Relaxed structures: Immm Nb3B4(101) on I4/mmm HfH2(101)

2 cells of Nb3B4(101) on 5 of HfH2(101), with [010] along [11-1]; the film is strained by +2.7% and −2.5% in the plane and +0.1% along its normal. The learned potential PET-MAD placed the film on the substrate, for up to three pairs of terminations. DFT then relaxed up to 6 Å on each side of the interface, with the rest of the substrate held and the rest of the film rigid, and the same atoms of each slab alone.

The interface (32 B, 40 H, 20 Hf and 24 Nb atoms), relaxed in r2SCAN+rVV10:
116
Lattice="3.2549 0 0 -0.6225 14.6282 0 0 0 35.84" pbc="T T F"
H 0.99 1.416 6.68
H 2.818 4.341 6.68
H 1.392 7.267 6.68
H -0.035 10.193 6.68
H 1.794 13.118 6.68
Hf 2.644 2.41 7.491
Hf 1.218 5.336 7.491
Hf -0.208 8.262 7.491
Hf 1.62 11.187 7.491
Hf 0.194 14.113 7.491
H 2.425 0.511 8.177
H 0.998 3.437 8.177
H 2.827 6.362 8.177
H 1.4 9.288 8.177
H -0.026 12.214 8.177
H 2.413 2.556 9.508
H 0.987 5.482 9.508
H 2.815 8.407 9.508
H 1.389 11.333 9.508
H -0.038 14.259 9.508
Hf 2.211 0.648 10.244
Hf 0.784 3.574 10.244
Hf 2.613 6.5 10.244
Hf 1.186 9.425 10.244
Hf -0.24 12.351 10.244
H 0.588 1.664 10.913
H 2.416 4.59 10.913
H 0.99 7.516 10.913
H -0.437 10.441 10.913
H 1.392 13.367 10.913
H 0.539 3.685 12.248
H 2.055 0.724 12.269
H 2.377 6.601 12.255
H 1.074 9.541 12.298
H -0.318 12.421 12.307
Hf 0.398 1.803 12.91
Hf 2.139 4.667 12.925
Hf 0.732 7.614 12.932
Hf 1.325 13.454 13.037
Hf 2.73 10.521 13.099
H 2.048 2.774 13.538
H 0.537 5.668 13.574
H -0.291 14.494 13.643
H 2.388 8.587 13.691
H 1.157 11.547 13.799
H 0.403 1.976 14.834
H 2.024 4.537 14.926
H 0.527 7.542 14.912
H 1.349 13.583 15.014
H -0.413 10.468 15.19
H 2.025 1.321 15.569
Hf 0.388 5.513 15.591
Hf 0.399 0.29 15.697
Hf 2.103 8.444 15.755
H 0.393 3.63 15.875
Hf 1.326 11.606 15.919
H 2.009 6.455 16.136
H -0.27 12.78 16.276
Hf 2.025 2.99 16.8
H 1.699 9.913 16.934
B 0.298 7.746 17.527
B 2.09 0.424 17.626
Nb 1.943 6.024 18.033
Nb -0.101 13.29 18.123
B 0.353 4.193 18.325
B 1.573 11.576 18.441
Nb 1.819 9.025 18.741
Nb 0.444 1.623 18.835
B 0.256 7.298 19.239
B 1.499 14.56 19.316
B 0.321 5.462 19.656
B 1.567 12.79 19.745
Nb 1.987 3.765 20.008
Nb 0.01 11.09 20.067
B 0.196 8.575 20.524
B 2.099 1.235 20.593
Nb 1.882 6.738 20.988
Nb -0.096 14.05 21.052
B 0.311 4.883 21.397
B 1.599 12.209 21.441
Nb 1.764 9.628 21.947
Nb 0.441 2.332 21.958
B 2.117 0.655 22.344
B 0.191 7.956 22.316
B 0.268 6.176 22.716
B 1.568 13.49 22.75
Nb 1.939 4.5 23.108
Nb 0.001 11.814 23.108
B 2.083 1.922 23.661
B 0.145 9.236 23.661
Nb 0.519 0.094 24.06
Nb 1.835 7.408 24.06
B 0.274 5.576 24.473
B 1.59 12.89 24.473
Nb 0.417 3.023 25.023
Nb 1.733 10.338 25.023
B 2.1 1.342 25.381
B 0.161 8.656 25.381
B 0.231 6.866 25.779
B 1.547 14.18 25.779
Nb 1.911 5.175 26.207
Nb -0.028 12.489 26.207
B 2.054 2.66 26.716
B 0.116 9.975 26.716
Nb 0.492 0.82 27.113
Nb 1.808 8.134 27.113
B 0.244 6.285 27.522
B 1.561 13.599 27.522
Nb 0.386 3.704 28.13
Nb 1.702 11.018 28.13
B 2.085 2.005 28.376
B 0.146 9.319 28.376
B 2.14 0.289 28.757
B 0.201 7.603 28.757
Nb 1.87 6.055 29.186
Nb -0.069 13.369 29.186

The strained slab of Immm Nb3B4(101) alone (32 B and 24 Nb atoms), relaxed in r2SCAN+rVV10:
56
Lattice="3.2549 0 0 -0.6225 14.6282 0 0 0 25.6" pbc="T T F"
B 2.16 0.394 7.051
B 0.221 7.708 7.051
Nb 1.89 6.016 7.403
Nb -0.049 13.33 7.403
B 0.313 4.27 7.797
B 1.629 11.584 7.797
Nb 0.487 1.64 8.103
Nb 1.803 8.955 8.103
B 0.227 7.256 8.695
B 1.543 14.57 8.695
B 0.291 5.489 9.076
B 1.607 12.803 9.076
Nb 1.972 3.777 9.38
Nb 0.033 11.092 9.38
B 2.124 1.269 9.915
B 0.185 8.583 9.915
Nb 1.87 6.741 10.374
Nb -0.069 14.056 10.374
B 0.306 4.896 10.783
B 1.622 12.21 10.783
Nb 0.451 2.333 11.306
Nb 1.767 9.647 11.306
B 2.131 0.66 11.693
B 0.193 7.974 11.693
B 0.266 6.191 12.104
B 1.583 13.505 12.104
Nb 1.946 4.514 12.468
Nb 0.008 11.828 12.468
B 2.091 1.936 13.021
B 0.152 9.25 13.021
Nb 0.526 0.108 13.42
Nb 1.842 7.423 13.42
B 0.281 5.591 13.833
B 1.597 12.905 13.833
Nb 0.425 3.038 14.383
Nb 1.741 10.352 14.383
B 2.107 1.356 14.741
B 0.168 8.67 14.741
B 0.238 6.88 15.139
B 1.554 14.194 15.139
Nb 1.918 5.19 15.567
Nb -0.021 12.504 15.567
B 2.062 2.675 16.076
B 0.123 9.989 16.076
Nb 0.5 0.834 16.473
Nb 1.816 8.148 16.473
B 0.252 6.3 16.882
B 1.568 13.614 16.882
Nb 0.394 3.718 17.49
Nb 1.71 11.032 17.49
B 2.092 2.019 17.736
B 0.153 9.333 17.736
B 2.147 0.303 18.117
B 0.208 7.617 18.117
Nb 1.877 6.069 18.546
Nb -0.062 13.383 18.546

The interface (32 B, 40 H, 20 Hf and 24 Nb atoms), relaxed in r2SCAN+rVV10:
116
Lattice="3.2549 0 0 -0.6225 14.6282 0 0 0 35.84" pbc="T T F"
H 0.99 1.416 6.692
H 2.818 4.341 6.692
H 1.392 7.267 6.692
H -0.035 10.193 6.692
H 1.794 13.118 6.692
Hf 2.644 2.41 7.503
Hf 1.218 5.336 7.503
Hf -0.208 8.262 7.503
Hf 1.62 11.187 7.503
Hf 0.194 14.113 7.503
H 2.425 0.511 8.189
H 0.998 3.437 8.189
H 2.827 6.362 8.189
H 1.4 9.288 8.189
H -0.026 12.214 8.189
H 2.413 2.556 9.52
H 0.987 5.482 9.52
H 2.815 8.407 9.52
H 1.389 11.333 9.52
H -0.038 14.259 9.52
Hf 2.211 0.648 10.256
Hf 0.784 3.574 10.256
Hf 2.613 6.5 10.256
Hf 1.186 9.425 10.256
Hf -0.24 12.351 10.256
H 0.588 1.664 10.925
H 2.416 4.59 10.925
H 0.99 7.516 10.925
H -0.437 10.441 10.925
H 1.392 13.367 10.925
H 2.062 0.756 12.301
H 0.63 3.689 12.306
H 2.386 6.616 12.276
H 0.948 9.532 12.26
H -0.454 12.492 12.309
Hf 0.731 7.594 12.942
Hf 2.553 10.585 12.921
Hf 0.447 1.745 13
Hf 2.254 4.758 12.971
Hf 1.158 13.514 13.034
H 2.384 8.614 13.53
H 2.115 2.785 13.625
H 0.642 5.734 13.64
H 0.955 11.563 13.655
H -0.427 14.496 13.738
H 0.609 7.537 14.939
H 2.409 10.566 14.906
H 0.526 1.949 14.968
H 0.929 13.354 15.028
H 0.563 4.072 15.059
H 2.208 5.047 15.239
Hf 2.216 8.627 15.533
Hf 2.196 3.087 15.661
Hf 0.751 11.467 15.8
H 0.59 9.473 16.11
H 2.444 12.537 16.055
H 2.251 0.911 16.265
Hf 0.589 5.805 16.291
H 2.217 6.902 16.412
Hf 0.067 14.188 16.685
B 0.639 3.354 17.554
B 2.148 10.537 17.571
Nb 2.334 1.666 18.048
Nb 0.521 8.925 17.998
B 1.833 13.781 18.512
B 0.577 6.455 18.582
Nb 2.258 4.641 18.79
Nb 0.385 11.911 18.871
B 0.685 2.793 19.268
B 2.09 10.048 19.266
Nb 0.833 0.209 19.873
Nb 2.178 7.522 19.857
B 0.591 5.832 20.218
B 1.912 13.155 20.195
B 0.66 4.082 20.592
B 2.006 11.38 20.585
Nb 2.337 2.402 20.996
Nb 0.439 9.694 20.992
B 0.561 7.124 21.568
B 1.866 14.442 21.561
Nb 2.245 5.303 21.962
Nb 0.312 12.614 21.954
B 2.01 10.787 22.346
B 0.678 3.481 22.35
Nb 0.826 0.918 22.918
Nb 2.146 8.231 22.925
B 0.573 6.539 23.285
B 1.89 13.853 23.285
B 0.642 4.755 23.682
B 1.958 12.069 23.682
Nb 2.325 3.082 24.056
Nb 0.386 10.396 24.056
B 2.47 0.514 24.604
B 0.531 7.829 24.604
Nb 2.221 5.996 25.011
Nb 0.283 13.31 25.011
B 0.66 4.167 25.41
B 1.976 11.481 25.41
Nb 0.8 1.617 25.983
Nb 2.117 8.931 25.983
B 0.544 7.239 26.353
B 1.86 14.553 26.353
B 0.618 5.471 26.735
B 1.935 12.785 26.735
Nb 2.307 3.785 27.163
Nb 0.368 11.099 27.163
B 2.44 1.26 27.615
B 0.501 8.574 27.615
Nb 2.185 6.693 28.121
Nb 0.247 14.007 28.121
B 0.636 4.868 28.371
B 1.952 12.182 28.371
Nb 0.795 2.218 29.023
Nb 2.111 9.532 29.023
B 2.449 0.737 29.249
B 0.51 8.051 29.249

The strained slab of Immm Nb3B4(101) alone (32 B and 24 Nb atoms), relaxed in r2SCAN+rVV10:
56
Lattice="3.2549 0 0 -0.6225 14.6282 0 0 0 25.6" pbc="T T F"
B 0.655 3.248 7.012
B 1.972 10.562 7.012
Nb 2.314 1.761 7.279
Nb 0.376 9.075 7.279
B 0.527 6.462 7.915
B 1.843 13.776 7.915
Nb 2.235 4.623 8.174
Nb 0.297 11.937 8.174
B 0.662 2.732 8.654
B 1.979 10.046 8.654
Nb 0.802 0.206 9.118
Nb 2.118 7.52 9.118
B 0.547 5.845 9.541
B 1.863 13.159 9.541
B 0.624 4.072 9.919
B 1.94 11.386 9.919
Nb 2.305 2.372 10.297
Nb 0.367 9.686 10.297
B 0.508 7.129 10.881
B 1.824 14.444 10.881
Nb 2.197 5.301 11.267
Nb 0.259 12.615 11.267
B 0.633 3.474 11.67
B 1.95 10.788 11.67
Nb 0.779 0.905 12.239
Nb 2.095 8.219 12.239
B 0.522 6.534 12.601
B 1.838 13.848 12.601
B 0.59 4.75 12.998
B 1.907 12.064 12.998
Nb 2.273 3.076 13.372
Nb 0.335 10.39 13.372
B 2.418 0.509 13.92
B 0.48 7.823 13.92
Nb 2.17 5.991 14.327
Nb 0.231 13.305 14.327
B 0.609 4.162 14.726
B 1.925 11.476 14.726
Nb 0.749 1.612 15.299
Nb 2.065 8.926 15.299
B 0.492 7.234 15.669
B 1.808 14.548 15.669
B 0.567 5.466 16.051
B 1.883 12.78 16.051
Nb 2.255 3.78 16.479
Nb 0.317 11.094 16.479
B 2.388 1.254 16.931
B 0.45 8.569 16.931
Nb 2.134 6.688 17.437
Nb 0.195 14.002 17.437
B 0.584 4.863 17.687
B 1.901 12.177 17.687
Nb 0.744 2.213 18.339
Nb 2.06 9.527 18.339
B 2.397 0.732 18.565
B 0.459 8.046 18.565

The interface (32 B, 40 H, 20 Hf and 24 Nb atoms), relaxed in r2SCAN+rVV10:
116
Lattice="3.2549 0 0 -0.6225 14.6282 0 0 0 35.84" pbc="T T F"
H 0.99 1.416 6.671
H 2.818 4.341 6.671
H 1.392 7.267 6.671
H -0.035 10.193 6.671
H 1.794 13.118 6.671
Hf 2.644 2.41 7.482
Hf 1.218 5.336 7.482
Hf -0.208 8.262 7.482
Hf 1.62 11.187 7.482
Hf 0.194 14.113 7.482
H 2.425 0.511 8.168
H 0.998 3.437 8.168
H 2.827 6.362 8.168
H 1.4 9.288 8.168
H -0.026 12.214 8.168
H 2.413 2.556 9.499
H 0.987 5.482 9.499
H 2.815 8.407 9.499
H 1.389 11.333 9.499
H -0.038 14.259 9.499
Hf 2.211 0.648 10.235
Hf 0.784 3.574 10.235
Hf 2.613 6.5 10.235
Hf 1.186 9.425 10.235
Hf -0.24 12.351 10.235
H 0.588 1.664 10.904
H 2.416 4.59 10.904
H 0.99 7.516 10.904
H -0.437 10.441 10.904
H 1.392 13.367 10.904
H 2.068 0.716 12.276
H 0.657 3.649 12.257
H 2.483 6.616 12.273
H 1.015 9.493 12.256
H -0.404 12.457 12.26
Hf 2.296 4.699 12.922
Hf 2.626 10.509 12.91
Hf 0.434 1.712 12.963
Hf 0.852 7.628 13.033
Hf 1.214 13.468 13.01
H 1.032 11.531 13.532
H 2.107 2.745 13.563
H 0.694 5.671 13.621
H 2.502 8.626 13.623
H -0.38 14.439 13.741
H 2.31 4.742 14.912
H 2.59 10.373 14.866
H 0.552 1.648 14.983
H 1.111 13.442 15.066
H 0.754 7.667 15.18
Hf 0.958 11.29 15.522
Hf 2.277 2.712 15.586
Hf 0.667 5.784 15.669
H 0.959 9.412 15.727
H 0.674 3.774 16.021
H 2.598 12.33 16.148
Hf -0.538 14.383 16.118
H 1.797 0.89 16.297
H 2.373 6.609 16.605
Hf 2.589 8.674 16.623
Nb 1.176 4.013 17.846
Nb 2.545 11.5 17.881
B 2.859 2.397 18.122
B 0.938 9.861 18.112
B 0.977 8.114 18.429
B 3.003 0.724 18.513
Nb 2.642 6.361 18.684
Nb 0.808 13.686 18.786
B 2.826 3.736 19.452
B 0.914 11.096 19.457
Nb 1.288 1.914 19.839
Nb 2.584 9.252 19.831
B 1.005 7.4 20.137
B 2.997 0.085 20.212
Nb 1.163 4.897 20.751
Nb 2.493 12.204 20.805
B 2.856 3.18 21.156
B 0.916 10.499 21.168
B 0.987 8.703 21.537
B 2.937 1.387 21.557
Nb 2.664 7.023 21.88
Nb 0.743 14.34 21.925
B 2.809 4.469 22.465
B 0.878 11.772 22.482
Nb 1.247 2.643 22.876
Nb 2.564 9.95 22.886
B 2.94 0.816 23.281
B 1.001 8.13 23.281
Nb 1.146 5.552 23.835
Nb 2.462 12.866 23.835
B 2.83 3.874 24.198
B 0.891 11.188 24.198
B 2.897 2.088 24.605
B 0.959 9.402 24.605
Nb 1.324 0.418 24.984
Nb 2.641 7.732 24.984
B 2.788 5.178 25.502
B 0.849 12.492 25.502
Nb 1.224 3.318 25.925
Nb 2.54 10.632 25.925
B 2.91 1.483 26.375
B 0.971 8.797 26.375
Nb 1.117 6.296 26.919
Nb 2.433 13.61 26.919
B 2.801 4.59 27.207
B 0.862 11.904 27.207
B 2.867 2.83 27.595
B 0.929 10.144 27.595
Nb 1.283 1.14 28.178
Nb 2.6 8.454 28.178
B 2.78 5.791 28.486
B 0.841 13.105 28.486
Nb 1.206 4.065 28.91
Nb 2.522 11.379 28.91
B 2.868 2.392 29.243
B 0.929 9.706 29.243

The strained slab of Immm Nb3B4(101) alone (32 B and 24 Nb atoms), relaxed in r2SCAN+rVV10:
56
Lattice="3.2549 0 0 -0.6225 14.6282 0 0 0 25.6" pbc="T T F"
Nb 1.202 4.049 7.072
Nb 2.518 11.363 7.073
B 2.877 2.463 7.471
B 0.938 9.777 7.471
B 2.926 0.75 7.85
B 0.987 8.064 7.85
Nb 2.687 6.34 8.117
Nb 0.749 13.654 8.117
B 2.836 3.777 8.707
B 0.897 11.091 8.707
Nb 1.263 1.93 9.119
Nb 2.579 9.245 9.119
B 2.956 0.099 9.512
B 1.017 7.413 9.512
Nb 1.166 4.881 10.045
Nb 2.482 12.195 10.045
B 2.844 3.183 10.449
B 0.905 10.497 10.449
B 2.917 1.394 10.854
B 0.978 8.708 10.854
Nb 2.658 7.021 11.209
Nb 0.719 14.335 11.209
B 2.805 4.463 11.768
B 0.866 11.777 11.768
Nb 1.236 2.648 12.187
Nb 2.552 9.962 12.187
B 2.929 0.82 12.583
B 0.991 8.134 12.583
Nb 1.135 5.557 13.137
Nb 2.451 12.871 13.137
B 2.819 3.879 13.5
B 0.881 11.193 13.5
B 2.887 2.092 13.907
B 0.948 9.407 13.907
Nb 1.313 0.422 14.286
Nb 2.63 7.736 14.286
B 2.777 5.183 14.804
B 0.838 12.497 14.804
Nb 1.213 3.323 15.227
Nb 2.529 10.637 15.227
B 2.899 1.487 15.677
B 0.96 8.801 15.677
Nb 1.106 6.301 16.222
Nb 2.422 13.615 16.222
B 2.79 4.594 16.509
B 0.852 11.908 16.509
B 2.857 2.834 16.897
B 0.918 10.148 16.897
Nb 1.273 1.145 17.48
Nb 2.589 8.459 17.48
B 2.769 5.795 17.788
B 0.83 13.109 17.788
Nb 1.195 4.069 18.212
Nb 2.511 11.383 18.212
B 2.857 2.396 18.545
B 0.918 9.71 18.545
